Relaxed point defects in SrSe2Ca2As2Cd2 (R-3m)

Each is one defect in a periodic cell, named by the atoms that it adds and removes. Nearby atoms may have rearranged, and its site needn't be the most stable one. Unless it was free, the lattice is the bulk crystal's, which may come from another functional.

One Se vacancy (As14Ca14Cd14Se13Sr7), relaxed in r2SCAN:
62
Lattice="10.9289 -3.7859 0 -19.6721 -3.7859 0 10.9289 -8.8338 -14.2216" pbc="T T T"
Sr -4.372 -12.62 -14.217
Sr 4.371 -12.62 -14.217
Sr 17.486 -12.619 -14.22
Sr 10.929 -8.834 -14.218
Se -6.559 -11.358 -12.38
Se -2.184 -11.357 -12.385
Se 2.183 -11.356 -12.384
Se 6.568 -11.362 -12.39
Se 10.927 -11.361 -12.385
Se 15.29 -11.364 -12.389
Se 19.671 -11.346 -12.391
Ca -8.745 -10.096 -10.726
Ca -4.371 -10.095 -10.728
Ca 0 -10.096 -10.728
Ca 4.372 -10.096 -10.729
Ca 8.745 -10.094 -10.728
Ca 13.113 -10.097 -10.726
Ca 17.486 -10.096 -10.729
As -0.001 -12.62 -9.004
As -6.558 -8.834 -9.006
As -2.185 -8.832 -9.005
As 2.185 -8.833 -9.003
As 6.558 -8.834 -9.009
As 10.928 -8.834 -9.001
As 15.299 -8.833 -9.007
Cd -2.187 -11.357 -8.064
Cd 2.185 -11.359 -8.063
Cd -4.372 -7.572 -8.064
Cd -0.001 -7.572 -8.056
Cd 4.372 -7.572 -8.063
Cd 8.741 -7.572 -8.058
Cd 13.114 -7.572 -8.058
Cd -10.93 -8.84 -6.146
Cd -6.556 -8.84 -6.148
Cd -2.177 -8.832 -6.146
Cd 2.181 -8.831 -6.147
Cd 6.563 -8.831 -6.15
Cd 0.001 -5.048 -6.14
Cd 4.368 -5.043 -6.148
As -13.114 -7.573 -5.206
As -8.743 -7.573 -5.206
As -4.37 -7.573 -5.208
As 0.002 -7.564 -5.181
As 4.372 -7.571 -5.208
As 8.749 -7.577 -5.185
As 2.18 -3.79 -5.185
Ca -15.3 -6.311 -3.484
Ca -10.929 -6.309 -3.483
Ca -6.556 -6.311 -3.487
Ca -2.205 -6.32 -3.496
Ca 2.205 -6.321 -3.496
Ca 6.558 -6.309 -3.484
Ca 10.929 -6.289 -3.496
Se -17.487 -5.05 -1.833
Se -13.116 -5.045 -1.833
Se -8.741 -5.047 -1.833
Se -4.371 -5.049 -1.832
Se 4.37 -5.05 -1.833
Se 8.745 -5.048 -1.831
Sr -10.928 -3.773 -0.01
Sr -2.177 -3.792 -0.009
Sr 2.175 -3.792 -0.009
